Relaxed point defects in GaCo3Rh12 (Im-3m)

Each is one defect in a periodic cell, named by the atoms that it adds and removes. Nearby atoms may have rearranged, and its site needn't be the most stable one. Unless it was free, the lattice is the bulk crystal's, which may come from another functional.

One interstitial H atom (Co6Ga2HRh24, net moment 20.4 μB), relaxed in r2SCAN with the lattice free:
33
Lattice="-7.5465 -0.0014 -0.0014 -7.5479 -7.5479 0 -7.5451 -0.0028 7.5451" pbc="T T T"
Rh -13.192 -5.67 0.015
Rh -9.446 -5.671 0.012
Co -11.311 -3.805 0.023
Co -7.554 -3.807 0.021
Rh -9.446 -1.924 0.015
Rh -5.648 -1.92 0.042
Ga -7.547 -0.022 0.013
Co -3.761 -0.014 0.021
Rh -15.092 -5.672 1.91
Rh -11.32 -5.696 1.886
Rh -13.22 -3.801 1.885
Rh -9.42 -3.796 1.886
Rh -11.315 -1.896 1.885
Rh -7.549 -1.924 1.912
Rh -9.444 -0.024 1.91
Rh -5.644 -0.019 1.912
Rh -16.966 -5.698 3.785
Rh -13.22 -5.698 3.781
Co -15.103 -3.806 3.776
Ga -11.317 -3.799 3.784
Rh -9.418 -1.896 3.781
Rh -5.67 -1.899 3.756
Co -11.31 -0.013 3.776
Co -7.553 -0.015 3.774
Rh -20.741 -7.544 5.659
Rh -18.861 -5.699 5.685
Rh -15.095 -5.672 5.657
Rh -16.965 -3.803 5.685
Rh -13.216 -3.828 5.682
Rh -15.12 -1.923 5.659
H -13.204 -1.912 5.671
Rh -11.289 -1.9 5.682
Rh -9.444 -0.021 5.657
